Relaxed structures: Fm-3m Ag(111) on F-43m TmNiSb(110)

15 cells of Ag(111) on 4 of TmNiSb(110), with [10-1] along [1-10]; the film is strained by +1.8% and −0.3% in the plane and −0.4% along its normal. The learned potential PET-MAD placed the film on the substrate, for up to three pairs of terminations. DFT then relaxed up to 6 Å on each side of the interface, with the rest of the substrate held and the rest of the film rigid, and the same atoms of each slab alone.

The interface (Ag75Ni40Sb40Tm40), relaxed in r2SCAN+rVV10:
195
Lattice="-8.8151 0 0 -4.4076 -12.4665 0 0 0 46.08" pbc="T T F"
Sb -11.019 -12.407 7.027
Sb -6.612 -12.407 7.027
Sb -6.612 -6.173 7.027
Sb -2.204 -6.173 7.027
Tm -11.022 -9.296 7.081
Tm -6.614 -9.296 7.081
Tm -6.614 -3.063 7.081
Tm -2.207 -3.063 7.081
Ni -8.819 -10.977 7.28
Ni -4.411 -10.977 7.28
Ni -8.819 -4.744 7.28
Ni -4.411 -4.744 7.28
Sb -8.817 -9.337 9.334
Sb -4.41 -9.337 9.334
Sb -8.817 -3.104 9.334
Sb -4.41 -3.104 9.334
Tm -8.815 -12.464 9.358
Tm -4.407 -12.464 9.358
Ni -11.02 -7.819 9.353
Ni -6.612 -7.819 9.353
Tm -8.815 -6.231 9.358
Tm -4.408 -6.231 9.358
Ni -6.612 -1.586 9.353
Ni -2.204 -1.586 9.353
Ni -8.815 -10.908 11.602
Ni -4.408 -10.908 11.602
Tm -11.019 -9.35 11.602
Tm -6.611 -9.35 11.602
Sb -6.611 -6.233 11.602
Sb -2.204 -6.233 11.602
Ni -8.815 -4.675 11.602
Ni -4.408 -4.675 11.602
Tm -6.611 -3.117 11.602
Tm -2.204 -3.117 11.602
Sb -6.611 0 11.602
Sb -2.204 0 11.602
Sb -8.815 -9.35 13.806
Sb -4.408 -9.35 13.806
Ni -11.019 -7.792 13.806
Ni -6.611 -7.792 13.806
Tm -8.815 -6.233 13.806
Tm -4.408 -6.233 13.806
Sb -8.815 -3.117 13.806
Sb -4.408 -3.117 13.806
Ni -6.611 -1.558 13.806
Ni -2.204 -1.558 13.806
Tm -4.408 0 13.806
Tm 0 0 13.806
Ni -8.815 -10.908 16.009
Ni -4.408 -10.908 16.009
Tm -11.019 -9.35 16.009
Tm -6.611 -9.35 16.009
Sb -6.611 -6.233 16.009
Sb -2.204 -6.233 16.009
Ni -8.815 -4.675 16.009
Ni -4.408 -4.675 16.009
Tm -6.611 -3.117 16.009
Tm -2.204 -3.117 16.009
Sb -6.611 0 16.009
Sb -2.204 0 16.009
Sb -8.815 -9.35 18.213
Sb -4.408 -9.35 18.213
Ni -11.019 -7.792 18.213
Ni -6.611 -7.792 18.213
Tm -8.815 -6.233 18.213
Tm -4.408 -6.233 18.213
Sb -8.815 -3.117 18.213
Sb -4.408 -3.117 18.213
Ni -6.611 -1.558 18.213
Ni -2.204 -1.558 18.213
Tm -4.408 0 18.213
Tm 0 0 18.213
Ni -8.815 -10.908 20.417
Ni -4.408 -10.908 20.417
Tm -11.019 -9.35 20.417
Tm -6.611 -9.35 20.417
Sb -6.611 -6.233 20.417
Sb -2.204 -6.233 20.417
Ni -8.815 -4.675 20.417
Ni -4.408 -4.675 20.417
Tm -6.611 -3.117 20.417
Tm -2.204 -3.117 20.417
Sb -6.611 0 20.417
Sb -2.204 0 20.417
Sb -8.824 -9.354 22.628
Sb -4.4 -9.353 22.629
Ni -11.02 -7.796 22.64
Ni -6.612 -7.789 22.617
Tm -8.816 -6.244 22.633
Tm -4.409 -6.243 22.632
Sb -8.812 -3.122 22.617
Sb -4.413 -3.121 22.617
Ni -6.612 -1.555 22.629
Ni -2.205 -1.552 22.613
Tm -8.808 -0.006 22.631
Tm -4.415 -0.006 22.633
Ni -8.816 -10.932 24.822
Ni -4.409 -10.932 24.815
Tm -6.616 -9.341 24.82
Sb -6.614 -6.214 24.85
Ni -8.815 -4.704 24.823
Ni -4.411 -4.698 24.817
Tm -6.616 -3.103 24.834
Tm -2.202 -3.132 24.797
Sb -2.205 -0.001 24.826
Sb -11.022 -12.455 24.883
Tm -11.018 -9.34 24.879
Sb -2.209 -6.24 24.866
Ni -6.609 -7.775 26.92
Sb -4.426 -3.042 26.945
Ni -2.197 -1.615 26.927
Sb -8.774 -9.319 27.037
Sb -4.455 -9.321 27.016
Sb -8.801 -3.055 26.959
Tm -8.772 -12.438 27.061
Tm -4.457 -12.43 27.055
Ni -11.037 -7.783 27.105
Tm -8.845 -6.214 27.079
Tm -4.39 -6.196 27.078
Ni -6.625 -1.544 27.092
Ag -6.765 -3.374 29.265
Ag -11.184 -10.895 29.429
Ag -2.327 -5.895 29.411
Ag -8.251 -10.802 29.532
Ag -5.277 -10.803 29.506
Ag -9.733 -8.3 29.535
Ag -6.781 -8.274 29.506
Ag -9.756 -3.39 29.528
Ag -2.343 -0.781 29.458
Ag -3.802 -8.281 29.552
Ag -3.821 -3.434 29.572
Ag -8.185 -0.913 29.65
Ag -5.354 -0.892 29.601
Ag -5.386 -5.839 29.709
Ag -8.199 -5.795 29.775
Ag -9.729 -10.049 31.867
Ag -6.769 -10.042 31.866
Ag -3.821 -10.048 31.866
Ag -11.181 -7.556 31.894
Ag -8.253 -7.585 31.936
Ag -5.298 -7.585 31.927
Ag -3.813 -5.061 31.904
Ag -9.76 -5.038 31.922
Ag -8.24 -2.59 31.894
Ag -5.317 -2.575 31.883
Ag -2.374 -2.538 31.857
Ag -6.772 -0.054 31.936
Ag -3.838 -0.065 31.878
Ag -0.893 -0.061 31.888
Ag -6.762 -5.006 31.984
Ag -12.657 -11.734 34.24
Ag -9.719 -11.734 34.24
Ag -6.781 -11.734 34.24
Ag -11.188 -9.241 34.24
Ag -8.25 -9.241 34.24
Ag -5.311 -9.241 34.24
Ag -9.719 -6.747 34.24
Ag -6.781 -6.747 34.24
Ag -3.842 -6.747 34.24
Ag -8.25 -4.254 34.24
Ag -5.311 -4.254 34.24
Ag -2.373 -4.254 34.24
Ag -6.781 -1.761 34.24
Ag -3.842 -1.761 34.24
Ag -0.904 -1.761 34.24
Ag -11.188 -10.914 36.578
Ag -8.249 -10.914 36.578
Ag -5.311 -10.914 36.578
Ag -9.719 -8.421 36.578
Ag -6.78 -8.421 36.578
Ag -3.842 -8.421 36.578
Ag -8.249 -5.927 36.578
Ag -5.311 -5.927 36.578
Ag -2.373 -5.927 36.578
Ag -9.719 -3.434 36.578
Ag -6.78 -3.434 36.578
Ag -3.842 -3.434 36.578
Ag -8.249 -0.941 36.578
Ag -5.311 -0.941 36.578
Ag -2.373 -0.941 36.578
Ag -9.72 -10.086 38.924
Ag -6.781 -10.086 38.924
Ag -3.843 -10.086 38.924
Ag -11.189 -7.593 38.924
Ag -8.25 -7.593 38.924
Ag -5.312 -7.593 38.924
Ag -9.72 -5.1 38.924
Ag -6.781 -5.1 38.924
Ag -3.843 -5.1 38.924
Ag -8.25 -2.607 38.924
Ag -5.312 -2.607 38.924
Ag -2.374 -2.607 38.924
Ag -6.781 -0.113 38.924
Ag -3.843 -0.113 38.924
Ag -0.904 -0.113 38.924

The strained slab of Fm-3m Ag(111) alone (Ag75), relaxed in r2SCAN+rVV10:
75
Lattice="-8.8151 0 0 -4.4076 -12.4665 0 0 0 22.4" pbc="T T F"
Ag -8.252 -10.85 6.52
Ag -5.315 -10.852 6.521
Ag -11.19 -10.849 6.52
Ag -9.721 -8.355 6.522
Ag -6.782 -8.357 6.522
Ag -3.844 -8.357 6.521
Ag -8.251 -5.863 6.523
Ag -5.314 -5.864 6.521
Ag -2.374 -5.861 6.523
Ag -9.718 -3.368 6.527
Ag -6.782 -3.369 6.52
Ag -3.844 -3.369 6.521
Ag -8.249 -0.875 6.521
Ag -5.312 -0.877 6.522
Ag -2.374 -0.876 6.523
Ag -9.722 -10.043 8.867
Ag -6.782 -10.043 8.865
Ag -3.845 -10.043 8.865
Ag -11.191 -7.55 8.867
Ag -8.251 -7.55 8.867
Ag -5.313 -7.549 8.866
Ag -9.722 -5.058 8.868
Ag -6.783 -5.055 8.866
Ag -3.844 -5.056 8.866
Ag -8.255 -2.563 8.864
Ag -5.314 -2.562 8.866
Ag -2.376 -2.562 8.868
Ag -6.783 -0.069 8.867
Ag -3.846 -0.069 8.867
Ag -0.906 -0.069 8.866
Ag -12.66 -11.735 11.197
Ag -9.722 -11.735 11.197
Ag -6.783 -11.735 11.197
Ag -11.191 -9.242 11.197
Ag -8.252 -9.242 11.197
Ag -5.314 -9.242 11.197
Ag -9.722 -6.748 11.197
Ag -6.783 -6.748 11.197
Ag -3.845 -6.748 11.197
Ag -8.252 -4.255 11.197
Ag -5.314 -4.255 11.197
Ag -2.376 -4.255 11.197
Ag -6.783 -1.762 11.197
Ag -3.845 -1.762 11.197
Ag -0.907 -1.762 11.197
Ag -11.19 -10.915 13.534
Ag -8.252 -10.915 13.534
Ag -5.314 -10.915 13.534
Ag -9.721 -8.422 13.534
Ag -6.783 -8.422 13.534
Ag -3.844 -8.422 13.534
Ag -8.252 -5.928 13.534
Ag -5.314 -5.928 13.534
Ag -2.375 -5.928 13.534
Ag -9.721 -3.435 13.534
Ag -6.783 -3.435 13.534
Ag -3.844 -3.435 13.534
Ag -8.252 -0.942 13.534
Ag -5.314 -0.942 13.534
Ag -2.375 -0.942 13.534
Ag -9.722 -10.088 15.88
Ag -6.784 -10.088 15.88
Ag -3.845 -10.088 15.88
Ag -11.191 -7.594 15.88
Ag -8.253 -7.594 15.88
Ag -5.315 -7.594 15.88
Ag -9.722 -5.101 15.88
Ag -6.784 -5.101 15.88
Ag -3.845 -5.101 15.88
Ag -8.253 -2.608 15.88
Ag -5.315 -2.608 15.88
Ag -2.376 -2.608 15.88
Ag -6.784 -0.114 15.88
Ag -3.845 -0.114 15.88
Ag -0.907 -0.114 15.88
